Relaxed structures from a DFT study of SiH2(NEt2)2 adsorbed on hydroxylated anatase TiO2(001), with 4.7 terminal OH per nm²

They can include metastable forms and reference structures, such as a clean host or a free molecule. Learned potentials proposed many of the starting structures, and made any amorphous part.

A slab (C8H46N2O156SiTi72), relaxed in r2SCAN+rVV10 with the first 126 atoms held:
285
Lattice="16.0162 0 0 0 16.0162 0 0 0 36" pbc="T T F"
H 9.958 5.551 5
H 1.95 13.559 5
H 14.754 0.463 5.51
H 6.746 8.471 5.51
H 10.25 1.409 5.616
H 2.242 9.417 5.616
O 10.219 4.954 5.709
H 6.497 6.484 5.725
O 2.211 12.962 5.709
H 14.505 14.492 5.725
H 12.298 1.502 5.768
O 13.131 2.053 5.821
H 9.249 3.735 5.76
O 5.84 5.739 5.788
O 7.384 7.803 5.818
H 4.29 9.51 5.768
O 5.123 10.061 5.821
H 1.241 11.743 5.76
O 13.848 13.747 5.788
O 15.392 15.811 5.818
O 10.915 0.749 5.883
O 8.667 2.93 5.881
O 2.907 8.757 5.883
O 0.658 10.938 5.881
O 6.492 1.167 6.598
O 1.571 1.506 6.622
O 3.839 3.863 6.621
O 14.852 4.218 6.598
O 1.2 6.479 6.627
O 14.5 9.176 6.598
O 9.579 9.515 6.622
O 11.848 11.871 6.621
O 6.844 12.226 6.598
O 9.208 14.487 6.627
O 12.167 6.858 6.658
O 4.159 14.866 6.658
Ti 13.693 2.987 7.22
Ti 5.073 5.052 7.205
Ti 11.011 5.653 7.233
Ti 5.685 10.995 7.22
Ti 13.081 13.06 7.205
Ti 3.003 13.661 7.233
Ti 0.365 0.361 7.269
Ti 7.715 2.343 7.252
Ti 2.356 7.69 7.28
Ti 8.373 8.369 7.269
Ti 15.723 10.351 7.252
Ti 10.364 15.698 7.28
Ti 5.368 0.027 7.417
Ti 2.706 2.705 7.414
Ti 0.011 5.345 7.405
Ti 13.376 8.035 7.417
Ti 10.714 10.713 7.414
Ti 8.019 13.353 7.405
O 12.133 4.129 7.643
O 9.47 6.822 7.65
O 4.125 12.137 7.643
O 1.462 14.83 7.65
O 6.531 3.824 7.693
O 3.888 6.589 7.657
O 14.539 11.832 7.693
O 11.896 14.597 7.657
O 9.057 1.023 7.778
O 4.028 1.355 7.785
O 14.994 1.624 7.752
O 1.326 3.99 7.78
O 14.694 6.686 7.775
O 1.049 9.031 7.778
O 12.036 9.363 7.785
O 6.986 9.632 7.752
O 9.335 11.998 7.78
O 6.686 14.694 7.775
O 0.06 0.046 9.237
O 10.711 0.019 9.233
O 8.052 2.701 9.218
O 13.377 2.707 9.204
O 5.367 5.364 9.187
O 10.733 5.395 9.197
O 2.703 8.027 9.233
O 8.069 8.054 9.237
O 0.044 10.709 9.218
O 5.369 10.715 9.204
O 2.725 13.403 9.197
O 13.375 13.373 9.187
O 5.392 0.047 9.333
O 2.711 2.708 9.337
O 0.035 5.372 9.328
O 13.4 8.055 9.333
O 10.719 10.716 9.337
O 8.043 13.38 9.328
Ti 6.707 4.029 9.633
Ti 12.032 4.013 9.639
Ti 4.057 6.707 9.639
Ti 9.362 6.693 9.65
Ti 4.024 12.021 9.639
Ti 14.715 12.037 9.633
Ti 1.354 14.701 9.65
Ti 12.065 14.715 9.639
Ti 4.034 1.363 9.728
Ti 9.363 1.35 9.663
Ti 14.718 1.375 9.658
Ti 1.37 4.038 9.727
Ti 14.708 6.693 9.728
Ti 1.355 9.358 9.663
Ti 6.71 9.383 9.658
Ti 12.042 9.371 9.728
Ti 9.378 12.046 9.727
Ti 6.7 14.701 9.728
O 2.705 0.021 10.096
O 8.034 0.018 10.125
O 13.389 0.027 10.058
O 0.03 2.708 10.119
O 5.373 2.7 10.103
O 10.705 2.7 10.059
O 2.707 5.369 10.093
O 8.041 5.367 10.06
O 13.372 5.361 10.093
O 0.026 8.026 10.125
O 5.381 8.035 10.058
O 10.713 8.029 10.096
O 2.697 10.708 10.059
O 8.038 10.716 10.119
O 13.381 10.708 10.103
O 0.033 13.375 10.06
O 5.364 13.369 10.093
O 10.715 13.377 10.093
O 12.049 4.02 11.607
O 9.372 6.69 11.635
O 4.022 12.034 11.633
O 1.374 14.699 11.628
O 4.053 1.344 11.697
O 9.405 1.359 11.683
O 14.701 1.362 11.658
O 1.368 4.023 11.672
O 6.702 4.058 11.672
O 4.052 6.706 11.673
O 14.702 6.697 11.697
O 1.378 9.36 11.682
O 6.7 9.367 11.654
O 12.049 9.369 11.69
O 9.374 12.031 11.669
O 14.708 12.055 11.677
O 6.677 14.726 11.706
O 12.053 14.712 11.666
Ti 0.029 2.676 12.041
Ti 13.371 5.35 12.029
Ti 10.701 8.025 12.027
Ti 8.016 10.704 12.04
Ti 2.728 15.996 12.048
Ti 13.357 0.019 12.092
Ti 8.065 0.055 12.113
Ti 5.385 2.724 12.118
Ti 10.725 2.703 12.082
Ti 2.707 5.379 12.092
Ti 8.034 5.352 12.092
Ti 5.364 8.029 12.103
Ti 0.044 8.056 12.123
Ti 2.709 10.687 12.09
Ti 13.399 10.724 12.128
Ti 0.027 13.37 12.072
Ti 5.323 13.394 12.052
Ti 10.719 13.371 12.09
O 1.385 1.338 12.44
O 14.709 4.018 12.426
O 12.038 6.69 12.418
O 9.375 9.379 12.423
O 6.687 12.048 12.435
O 6.76 1.411 12.535
O 12.062 1.366 12.544
O 4.037 4.047 12.523
O 9.39 4.046 12.508
O 1.357 6.704 12.524
O 6.755 6.729 12.538
O 4.076 9.386 12.532
O 1.366 12.039 12.467
O 12.059 12.052 12.544
O 4.015 14.694 12.498
O 9.362 14.691 12.504
O 14.737 14.762 12.507
O 14.724 9.378 12.58
O 0.024 2.68 13.983
O 10.988 2.987 13.984
O 2.425 5.115 13.993
O 13.322 5.305 13.978
O 10.691 8.02 13.97
O 8.015 10.688 13.996
O 2.754 10.77 14.043
O 10.415 13.096 13.986
O 5.302 13.333 14.009
O 0.163 13.517 14
O 13.419 0.058 14.12
O 5.237 2.601 14.063
O 8.163 5.452 14.092
O 15.93 7.878 14.105
O 5.473 8.105 14.082
O 13.213 10.568 14.087
O 2.686 15.985 14.054
O 8.046 15.987 14.101
Ti 1.357 1.339 14.332
Ti 14.686 3.997 14.344
Ti 12.042 6.696 14.337
Ti 9.37 9.366 14.333
Ti 6.669 12.026 14.334
Ti 1.6 12.278 14.437
Ti 6.497 1.155 14.505
Ti 12.322 1.663 14.525
Ti 3.699 3.728 14.499
Ti 9.712 4.357 14.478
Ti 1.019 6.36 14.488
Ti 6.997 6.997 14.503
Ti 4.303 9.64 14.542
Ti 11.704 11.724 14.515
Ti 9.055 14.386 14.466
Ti 4.04 14.712 14.512
Ti 14.975 15.001 14.473
Ti 14.399 9.063 14.559
O 5.347 15.894 14.921
O 2.8 13.381 15.02
O 0.123 0.188 15.071
O 2.507 2.51 15.101
O 13.57 2.801 15.148
O 15.831 5.184 15.114
O 10.845 5.57 15.138
O 13.199 7.834 15.125
O 8.195 8.157 15.094
O 10.521 10.497 15.138
O 5.512 10.843 15.113
O 7.818 13.24 15.085
O 11.354 1.129 15.919
O 9.182 3.35 15.925
O 4.264 4.619 15.928
O 2.028 6.905 15.929
O 12.252 12.67 15.917
O 14.448 13.997 15.948
O 10.101 14.904 15.899
H 10.827 0.279 15.984
O 7.085 1.837 16.033
H 5.052 5.225 16.015
O 6.292 6.197 16.022
O 3.567 8.985 16
O 15.096 9.769 16.002
O 0.727 11.73 16.005
H 13.088 13.217 15.996
H 7.827 2.488 16.111
H 2.899 8.251 16.063
H 15.75 10.516 16.092
H 10.774 14.239 16.14
H 9.843 2.675 16.173
H 2.682 6.236 16.198
H 15.089 13.303 16.176
H 3.88 1.251 16.447
H 4.53 12.605 16.643
H 5.945 13.663 16.63
H 6.908 5.897 16.7
H 1.543 14.984 16.693
H 1.272 11.8 16.802
N 4.145 14.625 17.07
C 5.021 13.424 17.169
H 5.831 15.845 17.267
C 4.107 1.083 17.496
Si 2.468 14.343 17.642
H 2.387 12.855 17.706
C 4.829 15.787 17.697
H 4.741 1.905 17.829
H 3.176 1.131 18.063
H 1.159 0.677 18.385
H 15.316 15.079 18.428
H 5.956 12.042 18.511
C 5.385 12.97 18.577
H 4.948 15.602 18.77
H 5.998 13.7 19.104
H 4.495 12.764 19.176
N 1.988 14.936 19.167
C 1.04 0.035 19.261
C 15.603 15.603 19.342
H 14.942 0.449 19.458
H 1.3 0.654 20.127
H 2.587 13.238 20.222
H 15.432 14.936 20.189
C 2.273 14.266 20.43
H 4.3 14.957 20.774
H 1.345 14.181 21.006
C 3.332 14.964 21.276
H 3.059 16.003 21.468
H 3.445 14.464 22.24

A slab (C8H46N2O156SiTi72), relaxed in r2SCAN+rVV10 with the first 126 atoms held:
285
Lattice="16.0162 0 0 0 16.0162 0 0 0 36" pbc="T T F"
H 9.958 5.551 5
H 1.95 13.559 5
H 14.754 0.463 5.51
H 6.746 8.471 5.51
H 10.25 1.409 5.616
H 2.242 9.417 5.616
O 10.219 4.954 5.709
H 6.497 6.484 5.725
O 2.211 12.962 5.709
H 14.505 14.492 5.725
H 12.298 1.502 5.768
O 13.131 2.053 5.821
H 9.249 3.735 5.76
O 5.84 5.739 5.788
O 7.384 7.803 5.818
H 4.29 9.51 5.768
O 5.123 10.061 5.821
H 1.241 11.743 5.76
O 13.848 13.747 5.788
O 15.392 15.811 5.818
O 10.915 0.749 5.883
O 8.667 2.93 5.881
O 2.907 8.757 5.883
O 0.658 10.938 5.881
O 6.492 1.167 6.598
O 1.571 1.506 6.622
O 3.839 3.863 6.621
O 14.852 4.218 6.598
O 1.2 6.479 6.627
O 14.5 9.176 6.598
O 9.579 9.515 6.622
O 11.848 11.871 6.621
O 6.844 12.226 6.598
O 9.208 14.487 6.627
O 12.167 6.858 6.658
O 4.159 14.866 6.658
Ti 13.693 2.987 7.22
Ti 5.073 5.052 7.205
Ti 11.011 5.653 7.233
Ti 5.685 10.995 7.22
Ti 13.081 13.06 7.205
Ti 3.003 13.661 7.233
Ti 0.365 0.361 7.269
Ti 7.715 2.343 7.252
Ti 2.356 7.69 7.28
Ti 8.373 8.369 7.269
Ti 15.723 10.351 7.252
Ti 10.364 15.698 7.28
Ti 5.368 0.027 7.417
Ti 2.706 2.705 7.414
Ti 0.011 5.345 7.405
Ti 13.376 8.035 7.417
Ti 10.714 10.713 7.414
Ti 8.019 13.353 7.405
O 12.133 4.129 7.643
O 9.47 6.822 7.65
O 4.125 12.137 7.643
O 1.462 14.83 7.65
O 6.531 3.824 7.693
O 3.888 6.589 7.657
O 14.539 11.832 7.693
O 11.896 14.597 7.657
O 9.057 1.023 7.778
O 4.028 1.355 7.785
O 14.994 1.624 7.752
O 1.326 3.99 7.78
O 14.694 6.686 7.775
O 1.049 9.031 7.778
O 12.036 9.363 7.785
O 6.986 9.632 7.752
O 9.335 11.998 7.78
O 6.686 14.694 7.775
O 0.06 0.046 9.237
O 10.711 0.019 9.233
O 8.052 2.701 9.218
O 13.377 2.707 9.204
O 5.367 5.364 9.187
O 10.733 5.395 9.197
O 2.703 8.027 9.233
O 8.069 8.054 9.237
O 0.044 10.709 9.218
O 5.369 10.715 9.204
O 2.725 13.403 9.197
O 13.375 13.373 9.187
O 5.392 0.047 9.333
O 2.711 2.708 9.337
O 0.035 5.372 9.328
O 13.4 8.055 9.333
O 10.719 10.716 9.337
O 8.043 13.38 9.328
Ti 6.707 4.029 9.633
Ti 12.032 4.013 9.639
Ti 4.057 6.707 9.639
Ti 9.362 6.693 9.65
Ti 4.024 12.021 9.639
Ti 14.715 12.037 9.633
Ti 1.354 14.701 9.65
Ti 12.065 14.715 9.639
Ti 4.034 1.363 9.728
Ti 9.363 1.35 9.663
Ti 14.718 1.375 9.658
Ti 1.37 4.038 9.727
Ti 14.708 6.693 9.728
Ti 1.355 9.358 9.663
Ti 6.71 9.383 9.658
Ti 12.042 9.371 9.728
Ti 9.378 12.046 9.727
Ti 6.7 14.701 9.728
O 2.705 0.021 10.096
O 8.034 0.018 10.125
O 13.389 0.027 10.058
O 0.03 2.708 10.119
O 5.373 2.7 10.103
O 10.705 2.7 10.059
O 2.707 5.369 10.093
O 8.041 5.367 10.06
O 13.372 5.361 10.093
O 0.026 8.026 10.125
O 5.381 8.035 10.058
O 10.713 8.029 10.096
O 2.697 10.708 10.059
O 8.038 10.716 10.119
O 13.381 10.708 10.103
O 0.033 13.375 10.06
O 5.364 13.369 10.093
O 10.715 13.377 10.093
O 12.066 4.005 11.61
O 9.353 6.71 11.645
O 4.048 12.022 11.614
O 1.353 14.709 11.635
O 4.035 1.365 11.689
O 9.376 1.378 11.691
O 14.707 1.355 11.658
O 1.367 4.024 11.665
O 6.733 4.006 11.666
O 4.028 6.715 11.658
O 14.704 6.694 11.7
O 6.711 9.344 11.662
O 1.37 9.384 11.69
O 12.044 9.374 11.691
O 9.39 12.025 11.687
O 14.742 12.034 11.674
O 6.695 14.703 11.698
O 12.054 14.729 11.662
Ti 2.699 0.005 12.028
Ti 0.02 2.685 12.039
Ti 13.364 5.358 12.031
Ti 10.667 8.057 12.045
Ti 5.383 13.343 12.035
Ti 13.372 0.017 12.104
Ti 8.049 0.059 12.118
Ti 5.383 2.713 12.126
Ti 10.734 2.692 12.08
Ti 8.037 5.334 12.076
Ti 2.705 5.37 12.09
Ti 5.346 8.027 12.088
Ti 0.05 8.062 12.121
Ti 8.069 10.649 12.06
Ti 2.713 10.711 12.081
Ti 13.399 10.719 12.12
Ti 0.024 13.36 12.091
Ti 10.72 13.392 12.087
O 1.379 1.369 12.424
O 14.712 4.029 12.433
O 12.018 6.697 12.429
O 6.719 12.008 12.445
O 4.037 14.688 12.415
O 12.067 1.358 12.547
O 4.065 4.069 12.545
O 9.437 4.073 12.471
O 1.365 6.703 12.527
O 6.692 6.675 12.486
O 4.058 9.384 12.519
O 9.39 9.37 12.481
O 1.401 12.087 12.502
O 12.092 12.085 12.498
O 9.341 14.713 12.497
O 14.743 14.729 12.547
O 6.691 1.356 12.577
O 14.72 9.355 12.561
O 2.692 0.001 13.972
O 0.019 2.675 13.994
O 10.938 2.939 13.999
O 2.368 5.052 13.977
O 13.311 5.302 13.978
O 10.721 8.069 14.034
O 8.019 10.639 14.027
O 2.901 10.925 13.997
O 5.34 13.319 13.981
O 10.547 13.257 13.992
O 13.478 0.105 14.105
O 5.189 2.558 14.08
O 8.08 5.335 14.056
O 15.975 7.915 14.114
O 5.355 8.021 14.095
O 13.263 10.601 14.066
O 0.146 13.462 14.093
O 7.973 15.955 14.116
Ti 1.375 1.354 14.334
Ti 14.689 4.005 14.35
Ti 12.046 6.7 14.324
Ti 6.706 11.991 14.345
Ti 4.051 14.697 14.33
Ti 9.689 4.343 14.448
Ti 6.874 6.882 14.432
Ti 12.331 1.663 14.534
Ti 3.685 3.718 14.511
Ti 1.028 6.357 14.48
Ti 14.426 9.08 14.548
Ti 9.39 9.353 14.506
Ti 4.287 9.649 14.517
Ti 11.797 11.828 14.473
Ti 1.687 12.364 14.476
Ti 9.06 14.421 14.469
Ti 15.006 15.014 14.516
Ti 6.393 1.078 14.559
O 8.101 8.031 14.814
O 10.562 10.667 14.958
O 7.863 13.231 15.042
O 0.198 0.149 15.094
O 2.521 2.478 15.148
O 15.812 5.211 15.119
O 10.811 5.569 15.092
O 13.242 7.828 15.09
O 5.502 10.827 15.095
O 2.853 13.552 15.117
O 5.21 15.844 15.114
O 13.555 2.828 15.154
O 11.418 1.092 15.94
O 9.111 3.398 15.938
O 4.218 4.686 15.899
O 2.098 6.881 15.884
O 1.107 11.399 15.942
H 10.831 0.282 16.012
O 7.059 1.828 16.004
H 7.809 2.48 16.046
H 5.05 5.24 16.02
O 6.358 6.053 16.047
H 2.845 8.278 16.015
O 3.395 9.111 15.964
O 15.077 9.808 16.012
O 12.316 12.652 15.974
O 10.033 14.951 15.96
H 2.773 6.213 16.113
H 15.799 10.489 16.065
H 13.093 13.263 16.087
O 14.344 14.24 16.065
H 1.77 10.751 16.241
H 10.71 14.297 16.208
H 9.783 2.778 16.267
H 6.978 5.418 16.427
H 11.97 9.353 16.483
H 7.764 11.235 16.615
H 14.983 13.943 16.723
H 6.688 8.976 16.767
H 8.549 7.274 16.939
H 10.293 7.386 16.943
N 9.273 9.232 16.997
Si 7.645 9.938 17.322
H 10.234 11.074 17.261
C 9.388 7.798 17.395
C 11.731 9.56 17.523
C 10.31 10.068 17.677
H 12.427 10.323 17.872
H 11.917 8.651 18.097
H 6.246 12.902 18.383
H 4.932 8.806 18.532
H 10.064 10.14 18.744
H 6.275 7.689 18.756
C 9.396 7.525 18.893
N 7.212 10.358 18.913
H 8.501 12.013 18.868
H 9.428 6.446 19.052
C 5.649 8.428 19.262
H 8.5 7.909 19.382
H 10.263 7.957 19.394
C 7.647 11.653 19.447
C 6.549 12.707 19.413
H 6.901 13.645 19.848
C 6.46 9.556 19.874
H 5.667 12.389 19.971
H 5.101 7.911 20.05
H 5.775 10.222 20.409
H 8.013 11.509 20.472
H 7.144 9.151 20.637

A slab (H24O156Ti72), relaxed in r2SCAN+rVV10 with the first 126 atoms held:
252
Lattice="16.0162 0 0 0 16.0162 0 0 0 29" pbc="T T F"
H 9.958 5.551 5
H 1.95 13.559 5
H 14.754 0.463 5.51
H 6.746 8.471 5.51
H 10.25 1.409 5.616
H 2.242 9.417 5.616
O 10.219 4.954 5.709
H 6.497 6.484 5.725
O 2.211 12.962 5.709
H 14.505 14.492 5.725
H 12.298 1.502 5.768
O 13.131 2.053 5.821
H 9.249 3.735 5.76
O 5.84 5.739 5.788
O 7.384 7.803 5.818
H 4.29 9.51 5.768
O 5.123 10.061 5.821
H 1.241 11.743 5.76
O 13.848 13.747 5.788
O 15.392 15.811 5.818
O 10.915 0.749 5.883
O 8.667 2.93 5.881
O 2.907 8.757 5.883
O 0.658 10.938 5.881
O 6.492 1.167 6.598
O 1.571 1.506 6.622
O 3.839 3.863 6.621
O 14.852 4.218 6.598
O 1.2 6.479 6.627
O 14.5 9.176 6.598
O 9.579 9.515 6.622
O 11.848 11.871 6.621
O 6.844 12.226 6.598
O 9.208 14.487 6.627
O 12.167 6.858 6.658
O 4.159 14.866 6.658
Ti 13.693 2.987 7.22
Ti 5.073 5.052 7.205
Ti 11.011 5.653 7.233
Ti 5.685 10.995 7.22
Ti 13.081 13.06 7.205
Ti 3.003 13.661 7.233
Ti 0.365 0.361 7.269
Ti 7.715 2.343 7.252
Ti 2.356 7.69 7.28
Ti 8.373 8.369 7.269
Ti 15.723 10.351 7.252
Ti 10.364 15.698 7.28
Ti 5.368 0.027 7.417
Ti 2.706 2.705 7.414
Ti 0.011 5.345 7.405
Ti 13.376 8.035 7.417
Ti 10.714 10.713 7.414
Ti 8.019 13.353 7.405
O 12.133 4.129 7.643
O 9.47 6.822 7.65
O 4.125 12.137 7.643
O 1.462 14.83 7.65
O 6.531 3.824 7.693
O 3.888 6.589 7.657
O 14.539 11.832 7.693
O 11.896 14.597 7.657
O 9.057 1.023 7.778
O 4.028 1.355 7.785
O 14.994 1.624 7.752
O 1.326 3.99 7.78
O 14.694 6.686 7.775
O 1.049 9.031 7.778
O 12.036 9.363 7.785
O 6.986 9.632 7.752
O 9.335 11.998 7.78
O 6.686 14.694 7.775
O 0.06 0.046 9.237
O 10.711 0.019 9.233
O 8.052 2.701 9.218
O 13.377 2.707 9.204
O 5.367 5.364 9.187
O 10.733 5.395 9.197
O 2.703 8.027 9.233
O 8.069 8.054 9.237
O 0.044 10.709 9.218
O 5.369 10.715 9.204
O 2.725 13.403 9.197
O 13.375 13.373 9.187
O 5.392 0.047 9.333
O 2.711 2.708 9.337
O 0.035 5.372 9.328
O 13.4 8.055 9.333
O 10.719 10.716 9.337
O 8.043 13.38 9.328
Ti 6.707 4.029 9.633
Ti 12.032 4.013 9.639
Ti 4.057 6.707 9.639
Ti 9.362 6.693 9.65
Ti 4.024 12.021 9.639
Ti 14.715 12.037 9.633
Ti 1.354 14.701 9.65
Ti 12.065 14.715 9.639
Ti 4.034 1.363 9.728
Ti 9.363 1.35 9.663
Ti 14.718 1.375 9.658
Ti 1.37 4.038 9.727
Ti 14.708 6.693 9.728
Ti 1.355 9.358 9.663
Ti 6.71 9.383 9.658
Ti 12.042 9.371 9.728
Ti 9.378 12.046 9.727
Ti 6.7 14.701 9.728
O 2.705 0.021 10.096
O 8.034 0.018 10.125
O 13.389 0.027 10.058
O 0.03 2.708 10.119
O 5.373 2.7 10.103
O 10.705 2.7 10.059
O 2.707 5.369 10.093
O 8.041 5.367 10.06
O 13.372 5.361 10.093
O 0.026 8.026 10.125
O 5.381 8.035 10.058
O 10.713 8.029 10.096
O 2.697 10.708 10.059
O 8.038 10.716 10.119
O 13.381 10.708 10.103
O 0.033 13.375 10.06
O 5.364 13.369 10.093
O 10.715 13.377 10.093
O 12.051 4.018 11.607
O 9.364 6.696 11.636
O 4.043 12.026 11.607
O 1.356 14.704 11.636
O 4.041 1.359 11.687
O 9.377 1.375 11.694
O 14.706 1.355 11.656
O 1.362 4.031 11.67
O 6.714 4.037 11.68
O 4.055 6.699 11.672
O 14.709 6.694 11.699
O 1.37 9.383 11.694
O 6.697 9.363 11.656
O 12.049 9.367 11.687
O 9.371 12.039 11.67
O 14.722 12.045 11.68
O 6.7 14.702 11.699
O 12.063 14.708 11.672
Ti 2.693 0.011 12.028
Ti 0.019 2.685 12.039
Ti 13.372 5.353 12.03
Ti 10.701 8.019 12.028
Ti 8.027 10.693 12.039
Ti 5.364 13.362 12.03
Ti 13.367 0.018 12.106
Ti 8.057 0.055 12.126
Ti 5.386 2.71 12.127
Ti 10.725 2.703 12.083
Ti 2.709 5.37 12.096
Ti 8.031 5.35 12.095
Ti 5.359 8.026 12.106
Ti 0.049 8.063 12.126
Ti 2.717 10.711 12.083
Ti 13.394 10.718 12.127
Ti 0.022 13.359 12.096
Ti 10.718 13.378 12.096
O 1.378 1.372 12.425
O 14.706 4.019 12.436
O 12.039 6.69 12.421
O 9.386 9.379 12.425
O 6.697 12.027 12.436
O 4.03 14.698 12.421
O 12.054 1.358 12.537
O 4.052 4.05 12.541
O 9.396 4.061 12.507
O 1.37 6.71 12.53
O 6.739 6.726 12.548
O 4.046 9.365 12.537
O 1.388 12.068 12.508
O 12.06 12.058 12.541
O 9.377 14.718 12.53
O 14.747 14.733 12.549
O 6.712 1.362 12.576
O 14.721 9.37 12.576
O 2.68 0.003 13.973
O 0.012 2.668 13.993
O 10.981 2.984 13.983
O 2.395 5.075 13.989
O 13.323 5.31 13.979
O 10.69 8.012 13.973
O 8.021 10.677 13.993
O 2.977 10.994 13.981
O 10.406 13.086 13.99
O 5.315 13.318 13.98
O 13.476 0.116 14.094
O 5.18 2.534 14.068
O 8.157 5.454 14.091
O 15.945 7.893 14.113
O 5.465 8.12 14.097
O 13.189 10.541 14.068
O 0.147 13.461 14.092
O 7.936 15.9 14.112
Ti 1.365 1.353 14.34
Ti 12.043 6.694 14.344
Ti 9.373 9.361 14.34
Ti 4.034 14.702 14.344
Ti 14.686 4.003 14.356
Ti 6.678 12.011 14.356
Ti 12.332 1.672 14.521
Ti 3.692 3.708 14.509
Ti 9.705 4.356 14.477
Ti 1.026 6.358 14.482
Ti 6.992 6.997 14.514
Ti 4.323 9.68 14.52
Ti 11.701 11.716 14.509
Ti 1.696 12.363 14.477
Ti 9.034 14.366 14.482
Ti 15 15.005 14.516
Ti 6.39 1.061 14.557
Ti 14.399 9.07 14.558
O 0.183 0.142 15.1
O 2.511 2.48 15.145
O 15.83 5.196 15.119
O 10.843 5.562 15.139
O 13.204 7.834 15.126
O 8.192 8.151 15.098
O 10.519 10.489 15.145
O 7.822 13.203 15.118
O 2.834 13.57 15.14
O 5.195 15.842 15.126
O 13.561 2.824 15.161
O 5.553 10.831 15.161
O 11.38 1.11 15.909
O 9.145 3.342 15.91
O 4.278 4.632 15.899
O 2.071 6.908 15.9
O 3.365 9.121 15.906
O 1.144 11.339 15.906
O 12.29 12.636 15.9
O 10.075 14.918 15.902
H 10.833 0.274 15.976
O 7.065 1.815 15.989
H 7.811 2.47 16.041
H 5.077 5.222 16.011
O 6.287 6.212 16.039
H 2.824 8.281 15.974
O 15.073 9.823 15.99
H 15.822 10.475 16.043
H 13.087 13.228 16.017
O 14.29 14.231 16.043
H 9.812 2.694 16.201
H 2.728 6.244 16.174
H 1.81 10.686 16.186
H 10.731 14.254 16.178
H 6.872 6.011 16.777
H 14.857 14.08 16.807
